Relaxed structures from a DFT study of Al-Ti divacancy in Al2Ti (Cmmm)

They can include metastable forms and reference structures, such as a clean host or a free molecule. Learned potentials proposed many of the starting structures, and made any amorphous part.

A periodic cell (Al63Ti31), relaxed in r2SCAN:
94
Lattice="-7.8275 0 7.9828 -7.8275 0 -7.9828 7.8275 -12.0748 0" pbc="T T T"
Al -0.003 -12.069 -5.981
Al -1.96 -9.995 -5.989
Al -3.916 -8.127 -5.982
Al -5.876 -6.034 -5.975
Al -1.969 -6.042 -5.995
Al -3.927 -3.95 -5.984
Al -5.876 -2.073 -5.978
Ti -3.907 -10.199 -3.987
Ti 0 -10.171 -3.988
Ti -5.87 -7.926 -3.982
Ti -1.957 -7.935 -3.992
Al -7.83 -6.031 -3.972
Al -3.914 -6.029 -3.989
Ti -5.883 -4.129 -3.961
Ti -1.952 -4.13 -4.02
Ti -7.845 -1.886 -3.977
Ti -3.904 -1.892 -4.005
Al -9.778 -0.001 -3.969
Al -5.879 -0.006 -3.978
Al -5.865 -9.998 -1.998
Al -1.943 -10.015 -1.966
Al 1.959 -10.005 -2.003
Al -7.828 -8.123 -1.994
Al -3.908 -8.125 -1.998
Al 0.004 -8.118 -2.01
Al -5.86 -6.035 -1.988
Al -1.952 -6.032 -2.004
Al -7.833 -3.946 -1.969
Al -3.906 -3.941 -1.996
Al -0.001 -3.948 -2.004
Al -5.886 -2.069 -1.978
Al -1.956 -2.077 -2.003
Al -11.678 -0.009 -1.951
Al -3.922 -0.008 -1.995
Al -9.773 -2.079 -1.918
Al -7.875 -0.041 -1.912
Al -5.856 -12.07 -0.001
Al 5.866 -12.07 -0.001
Ti -7.82 -10.186 -0.001
Ti -3.924 -10.168 -0.001
Ti 3.895 -10.189 -0.001
Ti 0.049 -10.128 -0.001
Ti -1.95 -7.951 -0.001
Ti -9.786 -7.926 -0.001
Ti -5.868 -7.918 -0.001
Ti 1.954 -7.935 -0.001
Al 3.891 -6.053 -0.001
Al -7.828 -6.006 -0.001
Al -3.891 -6.047 -0.001
Al -0.001 -6.04 -0.001
Ti -9.823 -4.156 -0.001
Ti 1.953 -4.155 -0.001
Ti -5.838 -4.148 -0.001
Ti -1.951 -4.145 -0.001
Ti -11.787 -1.921 -0.001
Ti -3.905 -1.89 -0.001
Ti 0.006 -1.881 -0.001
Al -5.947 -0.078 -0.001
Al -9.773 -2.079 1.915
Al -11.678 -0.009 1.949
Al -7.875 -0.041 1.91
Al -5.865 -9.998 1.996
Al -1.943 -10.015 1.964
Al 1.959 -10.005 2.001
Al -7.828 -8.123 1.991
Al -3.908 -8.125 1.996
Al 0.004 -8.118 2.008
Al -5.86 -6.035 1.986
Al -1.952 -6.033 2.002
Al -7.833 -3.945 1.966
Al -3.906 -3.941 1.994
Al -0.001 -3.948 2.002
Al -5.886 -2.069 1.976
Al -1.956 -2.077 2.001
Al -3.922 -0.008 1.993
Ti -3.907 -10.199 3.985
Ti 0 -10.171 3.985
Ti -5.87 -7.926 3.98
Ti -1.957 -7.935 3.989
Al -7.83 -6.031 3.97
Al -3.914 -6.029 3.987
Ti -5.883 -4.129 3.959
Ti -1.952 -4.131 4.018
Ti -7.844 -1.885 3.974
Ti -3.904 -1.892 4.002
Al -9.778 -0.001 3.967
Al -5.878 -0.006 3.975
Al -0.003 -12.069 5.979
Al -1.96 -9.995 5.987
Al -3.916 -8.127 5.98
Al -5.876 -6.034 5.973
Al -1.969 -6.042 5.993
Al -3.927 -3.95 5.981
Al -5.876 -2.073 5.976

A periodic cell (Al63Ti31), relaxed in r2SCAN:
94
Lattice="-7.8275 0 7.9828 -7.8275 0 -7.9828 7.8275 -12.0748 0" pbc="T T T"
Al -3.914 -6.034 -7.968
Al -1.955 -9.992 -5.985
Al -3.915 -8.121 -5.982
Al -3.915 -3.939 -5.978
Al -5.842 -2.076 -5.98
Al -7.82 -0.002 -5.984
Al -1.951 -12.07 -3.991
Ti -3.914 -10.186 -3.976
Ti 0.018 -10.186 -3.995
Ti -5.876 -7.92 -3.994
Ti -1.952 -7.921 -3.995
Al -3.914 -6.001 -3.997
Ti -5.894 -4.144 -3.993
Ti -1.934 -4.144 -3.994
Ti -7.821 -1.884 -4.006
Al -5.775 -0.073 -4.037
Al -3.915 -0.044 -2.059
Al -3.914 -12.071 -1.964
Al -5.875 -9.994 -1.993
Al -1.953 -9.994 -1.994
Al 1.954 -9.998 -1.992
Al -7.829 -8.123 -1.993
Al -3.914 -8.111 -2.007
Al 0 -8.123 -1.993
Al -9.785 -6.034 -1.992
Al -5.881 -6.032 -2.006
Al -1.948 -6.032 -2.006
Al 1.956 -6.034 -1.992
Al -7.828 -3.941 -2.004
Al -3.914 -3.938 -2.016
Al 0 -3.94 -2.005
Al -9.777 -2.08 -2.001
Al -5.861 -2.065 -2.017
Al -1.968 -2.065 -2.018
Al -7.816 -0.006 -2.002
Ti -7.813 -10.2 0.01
Ti -0.017 -10.2 0.01
Ti 3.913 -10.17 -0.015
Ti -3.914 -10.146 0.005
Ti -9.779 -7.927 0.01
Ti -5.863 -7.926 -0.011
Ti -1.966 -7.926 -0.011
Ti 1.951 -7.927 0.009
Al -7.824 -6.027 -0.002
Al -3.914 -6.024 -0.017
Al -0.004 -6.027 -0.002
Ti -9.794 -4.137 0.008
Ti -5.865 -4.122 -0.023
Ti -1.963 -4.122 -0.023
Ti 1.965 -4.137 0.008
Ti -11.741 -1.958 -0.043
Ti -7.835 -1.889 0.006
Ti -3.915 -1.884 -0.002
Ti 0.007 -1.889 0.006
Al -5.869 0.001 -0.013
Al -1.961 0.001 -0.014
Al -13.651 -0.017 0.064
Al -9.831 -0.017 0.064
Al 3.913 -12.063 1.993
Al -5.831 -10.028 2.006
Al -1.997 -10.027 2.006
Al 1.954 -9.992 1.998
Al -7.808 -8.134 1.995
Al -3.914 -8.144 1.991
Al -0.02 -8.134 1.995
Al -9.774 -6.036 2.001
Al -5.862 -6.034 1.987
Al -1.966 -6.034 1.987
Al 1.945 -6.036 2.001
Al -7.83 -3.936 1.993
Al -3.914 -3.944 1.992
Al 0.001 -3.936 1.993
Al -9.814 -2.074 2.002
Al -5.871 -2.074 1.993
Al -1.957 -2.074 1.993
Al -7.836 -0.002 1.999
Al -9.882 -0.073 3.947
Al 1.95 -12.07 3.992
Ti -0.019 -10.186 3.988
Ti -3.915 -10.136 4.008
Ti -5.861 -7.933 4.003
Ti -1.968 -7.934 4.002
Al -7.812 -6.043 3.988
Al -3.914 -6.036 3.988
Al -0.017 -6.043 3.988
Ti -5.874 -4.146 3.983
Ti -1.955 -4.146 3.984
Ti -7.835 -1.884 3.977
Ti -3.914 -1.882 4.004
Al -1.957 -9.998 5.99
Al -3.915 -8.111 6.008
Al -3.914 -3.963 5.969
Al -5.878 -2.08 5.982
Al -7.84 -0.006 5.981

A periodic cell (Al63Ti31), relaxed in r2SCAN:
94
Lattice="-7.8275 0 7.9828 -7.8275 0 -7.9828 7.8275 -12.0748 0" pbc="T T T"
Al -3.911 -6.045 -7.968
Al -0.007 -12.07 -5.981
Al -1.967 -10.005 -5.975
Al -3.914 -8.133 -5.97
Al -3.916 -3.96 -5.981
Al -5.873 -2.081 -5.982
Al -2.012 -11.99 -3.99
Ti 0.011 -10.186 -3.984
Ti -5.896 -7.93 -3.995
Ti -1.93 -7.933 -3.992
Al -3.912 -6.072 -3.995
Ti -5.873 -4.159 -3.994
Ti -1.953 -4.152 -3.997
Ti -7.841 -1.887 -3.986
Ti -3.909 -1.895 -4
Al -5.873 -0.007 -3.992
Al -3.869 -12.034 -1.98
Al -5.856 -10.008 -2.015
Al -1.975 -10.011 -1.996
Al 1.956 -10.003 -1.998
Al -7.833 -8.135 -2.001
Al -3.915 -8.127 -2.021
Al 0.006 -8.134 -2.002
Al -5.88 -6.041 -2.008
Al -1.946 -6.04 -2.004
Al 1.962 -6.04 -1.992
Al -7.83 -3.954 -1.999
Al -3.913 -3.958 -2.005
Al 0.007 -3.95 -1.997
Al -9.785 -2.064 -1.974
Al -5.875 -2.082 -2.003
Al -1.952 -2.084 -1.999
Al -7.894 -0.001 -1.961
Al -3.914 -0.01 -2
Ti -7.815 -10.191 -0.002
Ti -3.931 -10.164 0.011
Ti 0.017 -10.166 -0.007
Ti 3.903 -10.19 -0.014
Ti -1.964 -7.969 -0.025
Ti -9.788 -7.947 0.021
Ti -5.862 -7.941 -0.025
Ti 1.961 -7.944 0.021
Al -7.827 -6.045 -0.002
Al -3.911 -6.047 -0.019
Al -0.001 -6.049 -0.002
Ti -5.869 -4.153 -0.008
Ti 1.959 -4.151 0.004
Ti -9.783 -4.125 0.005
Ti -1.956 -4.148 -0.009
Ti -11.759 -1.931 0.008
Ti -7.802 -1.904 0.002
Ti -3.922 -1.903 -0.011
Ti 0.013 -1.875 -0.002
Al -13.667 0 -0.009
Al -5.883 -0.002 0.004
Al -1.962 0 0.005
Al -0.042 -12.07 1.964
Al 3.914 -12.037 2.015
Al -5.868 -10.001 1.995
Al -1.957 -10.004 1.971
Al 1.966 -10.008 2.009
Al -7.819 -8.134 1.997
Al -3.916 -8.124 1.995
Al -0.005 -8.132 1.999
Al -9.772 -6.041 2
Al -5.865 -6.04 1.99
Al -1.961 -6.04 1.986
Al 1.946 -6.041 2.002
Al -7.817 -3.954 1.998
Al -3.911 -3.945 1.989
Al -0.007 -3.95 1.993
Al -9.778 -2.081 1.978
Al -5.859 -2.064 2.001
Al -1.964 -2.068 1.993
Al -11.682 -0.009 1.955
Al 2.013 -11.994 3.993
Ti -3.909 -10.193 3.984
Ti -0.02 -10.184 3.985
Ti -5.868 -7.925 3.991
Ti -1.959 -7.932 3.986
Al -7.81 -6.031 3.99
Al -3.911 -6.033 3.99
Al -0.019 -6.032 3.99
Ti -5.863 -4.137 3.991
Ti -1.959 -4.134 3.994
Ti -7.825 -1.89 3.983
Ti -3.904 -1.869 4
Al -9.781 -0.006 3.992
Al 0.011 -12.07 5.979
Al -1.957 -9.999 5.99
Al -3.913 -8.127 5.987
Al -1.961 -6.042 5.994
Al -3.913 -3.947 5.989
Al -5.86 -2.064 5.981

A periodic cell (Al63Ti31), relaxed in r2SCAN:
94
Lattice="-7.8275 0 7.9828 -7.8275 0 -7.9828 7.8275 -12.0748 0" pbc="T T T"
Al -1.962 -9.987 -5.981
Al -3.908 -8.112 -5.989
Al -5.862 -6.034 -5.995
Al -3.908 -3.949 -5.997
Al -5.847 -2.071 -5.997
Al -7.847 0.001 -5.982
Ti -3.917 -10.189 -3.966
Ti 0.007 -10.186 -3.993
Ti -5.878 -7.919 -3.994
Ti -1.955 -7.947 -3.984
Al -3.911 -6.041 -4.003
Ti -5.867 -4.148 -3.989
Ti -1.968 -4.148 -3.973
Ti -3.91 -1.951 -4.008
Ti -7.825 -1.904 -3.982
Al -9.786 -0.007 -3.971
Al -5.836 -0.006 -4.046
Al 3.916 -12.073 -2.042
Al -5.883 -9.99 -1.993
Al -1.957 -9.999 -1.987
Al 1.958 -9.99 -2.002
Al -7.837 -8.107 -1.995
Al -3.921 -8.114 -2.002
Al 0.002 -8.124 -1.994
Al -9.781 -5.993 -1.977
Al -5.883 -6.03 -1.991
Al -1.957 -6.045 -1.996
Al -7.843 -3.96 -1.98
Al -3.916 -3.962 -1.991
Al -0.004 -3.954 -2.002
Al -9.782 -2.09 -1.977
Al -5.873 -2.088 -1.999
Al -1.956 -2.08 -2.002
Al -11.758 -0.003 -1.952
Al -7.82 -0.001 -1.991
Al 1.971 -12.065 -0.007
Al 5.868 -12.066 -0.007
Ti -7.822 -10.175 0.009
Ti -0.01 -10.195 0.006
Ti 3.917 -10.174 -0.021
Ti -3.92 -10.149 0.005
Ti -9.782 -7.904 0.003
Ti -5.874 -7.921 -0.006
Ti -1.966 -7.93 -0.007
Ti 1.96 -7.928 0
Al -7.879 -5.953 0.003
Al -3.918 -6.036 0.002
Al 0 -6.042 -0.003
Al -11.687 -5.948 0.002
Ti -5.859 -4.137 0
Ti -1.954 -4.146 -0.001
Ti 1.944 -4.144 -0.012
Ti -11.78 -1.95 -0.023
Ti -7.814 -1.887 0.005
Ti -3.915 -1.881 -0.022
Ti 0.003 -1.883 0.006
Al -9.825 -0.036 0.045
Al -5.85 -12.07 0.061
Al -5.847 -10.006 1.999
Al -1.989 -10.017 1.988
Al 1.965 -9.993 1.995
Al -7.825 -8.118 1.996
Al -3.92 -8.139 1.993
Al -0.008 -8.135 1.99
Al -9.786 -5.997 1.976
Al -5.878 -6.026 1.99
Al -1.961 -6.041 1.992
Al -7.857 -3.952 1.976
Al -3.915 -3.946 1.996
Al 0.009 -3.942 1.995
Al -9.816 -2.069 1.98
Al -5.865 -2.086 1.992
Al -1.963 -2.077 1.994
Al -7.81 -0.001 1.986
Al -3.913 0.001 2
Al -9.821 -0.005 3.922
Ti -0.011 -10.186 3.975
Ti -3.913 -10.137 3.985
Ti -5.865 -7.911 3.999
Ti -1.963 -7.938 3.987
Al -7.836 -6.034 3.982
Al -3.909 -6.028 3.995
Al -0.007 -6.034 3.996
Ti -5.878 -4.14 3.988
Ti -1.952 -4.141 3.971
Ti -7.845 -1.901 3.962
Ti -3.911 -1.902 4.03
Al -5.874 -0.006 3.993
Al -0.006 -12.072 5.98
Al -1.953 -9.983 5.977
Al -3.906 -8.094 5.996
Al -5.867 -6.03 5.99
Al -3.9 -3.971 5.99
Al -5.887 -2.086 5.989

A periodic cell (Al63Ti31), relaxed in r2SCAN:
94
Lattice="-7.8275 0 7.9828 -7.8275 0 -7.9828 7.8275 -12.0748 0" pbc="T T T"
Al -0.004 -12.024 -6.017
Al -1.95 -10.007 -6.003
Al -3.92 -8.138 -5.991
Al -5.872 -6.042 -5.98
Al -1.97 -6.044 -5.995
Al -3.921 -3.934 -5.984
Al -5.842 -2.046 -5.983
Al -5.838 -0.002 -4.056
Al -1.949 -12.072 -3.997
Ti -3.913 -10.188 -3.971
Ti 0.012 -10.186 -3.988
Ti -5.881 -7.949 -3.97
Ti -1.947 -7.95 -4.016
Al -3.913 -6.052 -3.994
Al -7.828 -6.044 -3.975
Ti -5.864 -4.151 -3.978
Ti -1.961 -4.152 -3.993
Ti -7.817 -1.899 -3.996
Ti -3.912 -1.929 -3.987
Al -3.922 -12.069 -1.952
Al 3.92 -12.07 -2.029
Al -5.89 -10.002 -1.974
Al -1.951 -9.996 -1.994
Al 1.952 -9.996 -2.003
Al -7.829 -8.128 -1.978
Al -3.907 -8.122 -2
Al 0.001 -8.123 -1.998
Al -5.863 -6.038 -1.989
Al -1.949 -6.038 -2.003
Al 1.95 -6.037 -2.004
Al -7.829 -3.956 -1.991
Al -3.906 -3.961 -1.988
Al 0.001 -3.943 -2.003
Al -9.784 -2.082 -1.991
Al -5.871 -2.084 -1.998
Al -1.944 -2.067 -1.998
Al -7.826 -0.008 -1.997
Al -5.89 -11.991 0.034
Al 5.918 -11.997 -0.006
Ti -0.008 -10.191 0.007
Ti 3.898 -10.185 -0.023
Ti -3.898 -10.141 0.003
Ti -9.809 -7.931 -0.001
Ti -5.838 -7.925 -0.008
Ti -1.958 -7.92 -0.008
Ti 1.95 -7.929 0.001
Al -7.828 -6.071 -0.001
Al -3.895 -6.023 0.002
Al 0.001 -6.03 0
Al 3.895 -6.034 0.002
Ti -9.795 -4.155 -0.006
Ti -5.873 -4.149 0.001
Ti -1.946 -4.13 0.002
Ti 1.959 -4.135 -0.005
Ti -11.747 -1.934 0
Ti -7.836 -1.893 0.009
Ti -3.907 -1.886 -0.019
Ti 0.011 -1.867 0.01
Al -5.869 -0.006 -0.006
Al -9.818 -0.006 0.051
Al 3.92 -12.068 1.989
Al -5.85 -10.021 1.972
Al -1.985 -10.014 1.997
Al 1.96 -9.998 1.997
Al -7.817 -8.145 1.972
Al -3.907 -8.147 1.991
Al -0.011 -8.133 1.997
Al -5.859 -6.035 1.987
Al -1.954 -6.034 2.002
Al -7.839 -3.946 1.99
Al -3.907 -3.943 1.997
Al 0.013 -3.932 2.004
Al -9.819 -2.065 1.994
Al -5.864 -2.079 1.993
Al -1.952 -2.063 1.995
Al -7.816 -0.006 1.995
Al -1.983 -12.073 3.948
Al 1.949 -12.071 4.005
Ti -0.008 -10.184 3.972
Ti -3.914 -10.138 3.988
Ti -5.872 -7.943 3.971
Ti -1.959 -7.941 4.019
Al -7.827 -6.046 3.972
Al -3.915 -6.041 3.987
Ti -5.876 -4.142 3.983
Ti -1.952 -4.143 3.995
Ti -7.837 -1.901 3.973
Ti -3.915 -1.873 4.009
Al 0.001 -12.031 6.01
Al -1.944 -10.002 5.996
Al -3.923 -8.121 5.995
Al -1.966 -6.038 5.993
Al -3.92 -3.959 5.977
Al -5.882 -2.065 5.99

A periodic cell (Al63Ti31), relaxed in r2SCAN:
94
Lattice="-7.8275 0 7.9828 -7.8275 0 -7.9828 7.8275 -12.0748 0" pbc="T T T"
Al -1.958 -9.987 -5.981
Al -3.909 -8.108 -5.989
Al -5.849 -6.021 -5.992
Al -3.862 -3.932 -5.99
Al -5.859 -2.086 -5.992
Al -7.836 0 -5.982
Ti -3.913 -10.182 -3.988
Ti -0.003 -10.182 -3.988
Ti -5.875 -7.919 -3.993
Ti -1.958 -7.942 -3.988
Al -3.911 -6.033 -4.001
Ti -5.872 -4.141 -3.987
Ti -1.959 -4.138 -3.979
Ti -7.831 -1.908 -3.967
Ti -3.935 -1.924 -4.001
Al -9.786 -0.007 -3.974
Al -5.87 -0.006 -4
Al -3.929 -12.07 -1.992
Al 0.012 -12.07 -1.992
Al 3.918 -12.07 -2.006
Al -5.881 -9.988 -2
Al -1.958 -10.005 -1.986
Al 1.964 -9.988 -2
Al -7.839 -8.109 -1.997
Al -3.92 -8.123 -1.994
Al 0.003 -8.123 -1.994
Al -9.786 -6.003 -1.978
Al -5.882 -6.033 -1.99
Al -1.958 -6.045 -1.998
Al -7.849 -3.967 -1.98
Al -3.918 -3.958 -1.996
Al 0 -3.958 -1.996
Al -9.786 -2.085 -1.954
Al -5.865 -2.082 -1.997
Al -1.958 -2.08 -2.022
Al -5.892 -12.058 0.003
Al 1.975 -12.058 0.004
Al 5.869 -12.069 -0.003
Ti -7.835 -10.17 0.001
Ti -3.914 -10.19 0.002
Ti -0.003 -10.19 0.002
Ti 3.918 -10.17 0.001
Ti -9.786 -7.906 0.002
Ti -5.878 -7.928 0
Ti -1.958 -7.929 -0.003
Ti 1.961 -7.929 0
Al -11.689 -5.952 0.005
Al -7.883 -5.951 0.006
Al -3.922 -6.039 0.001
Al 0.005 -6.039 0.001
Ti -5.867 -4.137 0.001
Ti -1.958 -4.146 -0.006
Ti 1.95 -4.137 0.001
Ti -11.808 -1.891 -0.031
Ti -7.764 -1.891 -0.031
Ti -3.918 -1.886 -0.006
Ti 0.002 -1.886 -0.007
Al -9.786 -0.064 0.009
Al -5.871 -10 1.997
Al -1.958 -9.998 1.983
Al 1.954 -10 1.997
Al -7.835 -8.108 1.994
Al -3.92 -8.12 1.99
Al 0.003 -8.12 1.99
Al -9.786 -5.987 1.973
Al -5.896 -6.021 1.991
Al -1.958 -6.04 1.992
Al -3.919 -3.951 1.996
Al 0.002 -3.951 1.996
Al -7.882 -3.932 1.994
Al -5.886 -2.086 1.991
Al -1.958 -2.083 1.996
Al -11.724 -0.04 1.982
Al -7.848 -0.04 1.982
Al -3.908 0 2.001
Ti -3.905 -10.19 3.974
Ti -0.012 -10.19 3.974
Ti -5.87 -7.919 3.989
Ti -1.958 -7.944 3.977
Al -7.834 -6.032 3.982
Al -3.911 -6.035 3.995
Al -0.006 -6.035 3.995
Ti -5.872 -4.141 3.995
Ti -1.958 -4.143 3.976
Ti -7.809 -1.923 3.982
Ti -3.913 -1.908 4.016
Al -9.786 -0.046 3.967
Al -5.875 -0.006 3.982
Al -0.008 -12.07 5.977
Al -1.958 -9.997 5.973
Al -3.905 -8.11 5.985
Al -5.863 -6.033 5.993
Al -3.896 -3.967 6.003
Al -5.879 -2.082 5.986

A periodic cell (Al63Ti31), relaxed in r2SCAN:
94
Lattice="-7.8275 0 7.9828 -7.8275 0 -7.9828 7.8275 -12.0748 0" pbc="T T T"
Al -0.002 -12.065 -5.991
Al -1.961 -9.99 -5.992
Al -3.921 -8.124 -5.986
Al -5.865 -6.028 -5.98
Al -3.887 -3.915 -5.993
Al -5.862 -2.073 -5.989
Ti -3.909 -10.191 -3.997
Ti 0.003 -10.17 -4.006
Ti -5.875 -7.928 -3.987
Ti -1.957 -7.928 -4.001
Al -7.826 -6.025 -3.976
Al -3.915 -6.026 -3.995
Ti -5.872 -4.122 -3.973
Ti -1.949 -4.131 -3.995
Ti -7.823 -1.889 -4.005
Ti -3.92 -1.906 -4.005
Al -9.778 -0.002 -3.982
Al -5.869 -0.004 -3.992
Al -3.911 -12.071 -1.993
Al -5.869 -9.986 -1.996
Al -1.949 -10.019 -1.991
Al 1.95 -10.008 -1.997
Al -7.83 -8.113 -1.99
Al -3.908 -8.124 -1.998
Al 0 -8.134 -2
Al -5.864 -6.032 -1.987
Al -1.955 -6.04 -2.001
Al 1.953 -6.04 -2.001
Al 0.002 -3.957 -1.996
Al -7.828 -3.942 -1.977
Al -3.912 -3.943 -1.992
Al -9.768 -2.067 -1.954
Al -5.888 -2.069 -1.975
Al -1.955 -2.079 -2.023
Al -7.826 -0.035 -1.979
Al -3.917 -0.008 -2
Al -5.872 -12.06 -0.001
Al 5.868 -12.07 -0.006
Ti -7.834 -10.175 0
Ti -3.903 -10.183 -0.003
Ti -0.009 -10.221 0.009
Ti 3.912 -10.183 -0.004
Ti -9.788 -7.916 0.004
Ti -5.869 -7.921 0.001
Ti -1.954 -7.938 -0.001
Ti 1.953 -7.94 0.002
Al -7.834 -5.994 0.006
Al -3.901 -6.041 0.003
Al 0.001 -6.043 0.002
Al 3.899 -6.038 0.009
Ti -9.815 -4.132 0.004
Ti -5.854 -4.141 0.004
Ti -1.954 -4.144 -0.008
Ti 1.953 -4.145 0.001
Ti -11.805 -1.905 -0.026
Ti -3.899 -1.892 -0.006
Ti 0.004 -1.883 -0.005
Al -9.739 -0.121 0.006
Al -5.918 -0.077 -0.004
Al -5.858 -9.999 1.99
Al -1.953 -10.006 1.994
Al 1.941 -10.014 1.993
Al -7.827 -8.115 1.99
Al -3.908 -8.118 1.996
Al 0 -8.127 1.999
Al -9.795 -6.019 1.991
Al -5.876 -6.026 1.99
Al -1.954 -6.03 2.001
Al 0 -3.95 1.996
Al -7.861 -3.917 1.996
Al -3.911 -3.941 1.992
Al -5.898 -2.067 1.976
Al -1.959 -2.078 1.998
Al -7.836 -0.065 1.972
Al -11.706 -0.031 1.977
Al -3.923 -0.007 1.988
Al 1.953 -12.07 3.982
Ti -3.903 -10.198 3.985
Ti -0.007 -10.168 3.992
Ti -5.871 -7.931 3.982
Ti -1.957 -7.924 3.997
Al -7.827 -6.031 3.975
Al -3.915 -6.028 3.989
Ti -5.877 -4.132 3.973
Ti -1.951 -4.124 4.019
Ti -7.792 -1.907 4.016
Ti -3.918 -1.89 4.001
Al -9.77 -0.042 3.954
Al -0.005 -12.062 5.98
Al -1.961 -9.996 5.983
Al -3.92 -8.124 5.985
Al -1.968 -6.032 5.995
Al -3.921 -3.952 5.989
Al -5.874 -2.076 5.982

A periodic cell (Al63Ti31), relaxed in r2SCAN:
94
Lattice="-7.8275 0 7.9828 -7.8275 0 -7.9828 7.8275 -12.0748 0" pbc="T T T"
Al 0 -12.063 -5.998
Al -1.961 -9.995 -5.991
Al -3.913 -8.124 -5.986
Al -3.911 -3.949 -5.991
Al -5.86 -2.075 -5.998
Ti -3.913 -10.194 -3.993
Ti 0 -10.183 -3.985
Ti -5.869 -7.934 -3.998
Ti -1.957 -7.934 -3.989
Al -3.913 -6.035 -3.993
Ti -5.875 -4.142 -3.985
Ti -1.951 -4.142 -4.002
Ti -7.827 -1.88 -4.04
Ti -3.913 -1.884 -3.993
Al -9.785 0 -3.999
Al -5.869 0 -3.999
Al -5.865 -9.995 -1.996
Al -1.955 -10.02 -1.982
Al 1.956 -10.02 -1.982
Al -7.827 -8.121 -2
Al -3.913 -8.124 -2.001
Al 0 -8.135 -2
Al -9.786 -6.034 -1.994
Al -5.868 -6.034 -1.994
Al -1.958 -6.04 -1.998
Al -7.827 -3.956 -2.04
Al 0 -3.951 -1.991
Al -3.916 -3.949 -1.996
Al -9.783 -2.079 -2.023
Al -5.871 -2.079 -2.022
Al -1.967 -2.075 -1.989
Al -11.671 -0.002 -1.959
Al -7.827 -0.036 -1.966
Al -3.983 -0.002 -1.959
Al -5.844 -12.07 -0.002
Al 5.845 -12.07 -0.002
Ti -7.827 -10.183 -0.002
Ti -3.91 -10.17 -0.002
Ti 0.001 -10.178 -0.002
Ti 3.911 -10.17 -0.002
Ti -1.954 -7.959 -0.002
Ti 1.955 -7.959 -0.002
Ti -9.784 -7.918 -0.002
Ti -5.87 -7.918 -0.002
Al -7.827 -6.012 -0.002
Al -3.912 -6.035 -0.002
Al 0.001 -6.049 -0.002
Ti -1.959 -4.154 -0.002
Ti 1.96 -4.155 -0.002
Ti -9.743 -4.084 -0.002
Ti -5.911 -4.084 -0.002
Ti -11.748 -1.907 -0.002
Al -7.827 -1.921 -0.002
Ti -3.906 -1.907 -0.002
Ti 0 -1.878 -0.002
Al -5.865 -9.995 1.992
Al -1.955 -10.02 1.978
Al 1.957 -10.019 1.978
Al -7.827 -8.121 1.996
Al -3.914 -8.124 1.997
Al 0.001 -8.134 1.996
Al -9.786 -6.034 1.99
Al -5.868 -6.034 1.989
Al -1.958 -6.04 1.994
Al 1.959 -6.04 1.994
Al -7.827 -3.956 2.036
Al 0.001 -3.951 1.987
Al -3.916 -3.949 1.992
Al -9.783 -2.079 2.019
Al -5.871 -2.079 2.018
Al -1.967 -2.075 1.985
Al -11.671 -0.002 1.955
Al -7.827 -0.036 1.962
Al -3.983 -0.002 1.955
Ti -3.913 -10.194 3.989
Ti 0.001 -10.183 3.981
Ti -5.869 -7.934 3.994
Ti -1.957 -7.934 3.985
Al -7.827 -6.045 3.985
Al -3.913 -6.035 3.989
Al 0.001 -6.045 3.994
Ti -5.875 -4.142 3.981
Ti -1.951 -4.143 3.998
Ti -7.827 -1.88 4.035
Ti -3.913 -1.884 3.989
Al -9.785 0 3.995
Al -5.868 0 3.995
Al 0.001 -12.063 5.994
Al -1.961 -9.995 5.987
Al -3.913 -8.124 5.982
Al -5.869 -6.04 5.984
Al -3.911 -3.949 5.987
Al -5.86 -2.075 5.994
Al -3.915 -6.035 7.981
